Relaxed surfaces of CaLa2Te4 (P2/m)

Miller indices refer to the conventional cell with roughly a = 7.9 Å, b = 4.5 Å, c = 7.8 Å, beta = 109.5°. A slab's termination, or an adsorbate's site, needn't be the most stable one. Unless it was free, the lattice is the bulk crystal's, which may come from another functional.

A (111) slab (4 Ca, 8 La and 16 Te atoms), relaxed in r2SCAN+rVV10:
28
Lattice="8.963 0 0 0.1764 9.1233 0 0 0 25.3541" pbc="T T F"
Te 4.472 9.027 7.198
Te 9.027 4.613 7.721
Te 8.867 0.041 7.872
La 2.34 2.23 7.911
Te 4.526 4.553 7.906
Ca 6.689 6.919 7.897
La 2.336 6.864 7.962
La 8.779 0.021 11.039
Ca 4.408 4.58 11.049
La 8.848 4.555 10.983
Te 6.618 6.906 11.048
Te 2.19 2.247 11.069
Te 2.19 6.825 11.091
Te 6.58 2.306 11.159
Te 8.871 4.585 14.195
Te 4.298 0.066 14.263
Ca 2.081 2.311 14.306
Te 4.298 4.644 14.285
La 6.672 6.87 14.315
Te 9.009 9.108 14.306
La 6.604 2.336 14.371
La 4.152 0.027 17.392
Te 1.962 2.338 17.448
La 4.148 4.661 17.443
Te 6.584 6.85 17.482
Ca 8.938 9.095 17.457
Te 6.424 2.278 17.633
Te 2.192 6.987 18.156

A (10-1) slab (4 Ca, 8 La and 16 Te atoms), relaxed in r2SCAN+rVV10:
28
Lattice="4.5974 0 0 0 18.135 0 0 0 28.3262" pbc="T T F"
Te 0 18.046 7.827
La 2.299 15.802 7.891
Te 0 13.659 7.959
Te 2.299 6.947 10.547
La 0 0.155 10.881
Te 2.299 2.566 10.859
Ca 0 4.788 11.007
Te 2.299 11.344 10.982
Ca 0 13.736 10.992
Te 2.299 16.014 11.109
La 0 9.083 11.182
Te 0 0.333 14.14
La 2.299 2.517 14.106
Te 0 4.854 14.084
Te 0 9.232 14.242
La 2.299 11.569 14.22
Te 0 13.753 14.186
La 0 5.003 17.145
Te 2.299 16.207 17.217
Ca 0 0.35 17.334
Te 2.299 2.742 17.344
Ca 0 9.298 17.319
La 0 13.931 17.445
Te 2.299 11.52 17.468
Te 2.299 7.139 17.779
Te 0 0.427 20.367
La 2.299 16.419 20.435
Te 0 14.175 20.5

A (001) slab (4 Ca, 8 La and 16 Te atoms), relaxed in r2SCAN+rVV10:
28
Lattice="7.8822 0 0 0 9.1948 0 0 0 30.2064" pbc="T T F"
Ca 7.837 0 8.275
Te 2.606 0 9.566
Te 6.44 2.263 9.574
Te 2.609 4.597 9.642
Te 6.44 6.932 9.574
La 1.254 2.358 11.416
La 5.171 4.597 11.417
La 1.254 6.837 11.416
La 5.214 0 11.548
Te 7.866 0 13.243
Te 3.865 2.309 13.342
Te 7.788 4.597 13.253
Te 3.865 6.886 13.342
Ca 2.501 0 15.099
Ca 2.461 4.597 15.107
Te 1.097 2.289 16.864
Te 1.097 6.906 16.864
Te 5.056 0 16.953
Te 4.978 4.597 16.963
La 7.63 4.597 18.659
La 7.673 0 18.789
La 3.708 2.239 18.79
La 3.708 6.956 18.79
Te 2.353 0 20.564
Te 6.404 2.334 20.632
Te 2.356 4.597 20.641
Te 6.404 6.861 20.632
Ca 5.007 4.597 21.932

A (110) slab (8 Ca, 16 La and 32 Te atoms), relaxed in r2SCAN+rVV10:
56
Lattice="9.125 0 0 4.286 14.7793 0 0 0 31.2961" pbc="T T F"
Te 4.393 11.827 7.539
Ca 0.099 0.068 8.226
Te 2.141 2.326 8.29
Te 6.794 1.907 8.837
Te 8.874 9.547 8.823
La 11.171 11.462 9.716
La 4.413 3.821 9.817
La 9.048 3.954 9.848
La 6.628 11.462 9.76
Te 6.688 5.967 10.623
Te 8.886 13.462 10.667
Te 2.213 5.988 10.78
Te 4.343 13.576 11.035
Ca 8.973 8.062 11.552
Ca 6.798 0.695 11.758
Te 6.565 10.01 12.639
Te 11.189 10.106 12.577
Te 4.414 2.613 12.732
Te 9.013 2.726 12.726
La 2.147 4.745 13.708
La 6.691 4.768 13.652
La 4.294 12.06 13.732
La 8.851 12.093 13.655
Te 8.979 6.815 14.636
Te 6.572 14.085 14.735
Te 11.11 14.172 14.658
Te 4.409 6.728 14.753
Ca 6.644 8.748 15.613
Ca 4.484 1.328 15.683
Te 6.719 3.349 16.543
Te 4.304 10.684 16.638
Te 8.842 10.77 16.561
Te 2.149 3.261 16.66
La 4.437 5.309 17.644
La 8.981 5.331 17.589
La 6.563 12.763 17.641
La 11.12 12.796 17.564
Te 11.24 7.351 18.57
Te 6.714 7.464 18.564
Te 4.563 0.067 18.657
Te 13.35 14.75 18.719
Ca 4.33 9.381 19.538
Ca 2.155 2.014 19.744
Te 11.071 11.28 20.261
Te 8.915 4.089 20.516
Te 6.528 11.394 20.63
Te 4.44 4.109 20.673
La 2.08 6.122 21.448
La 6.715 6.256 21.479
La 8.786 13.394 21.537
La 4.243 13.394 21.58
Te 2.254 0.53 22.473
Te 4.334 8.169 22.459
Te 8.987 7.75 23.006
Ca 11.029 10.009 23.07
Te 11.021 13.029 23.757
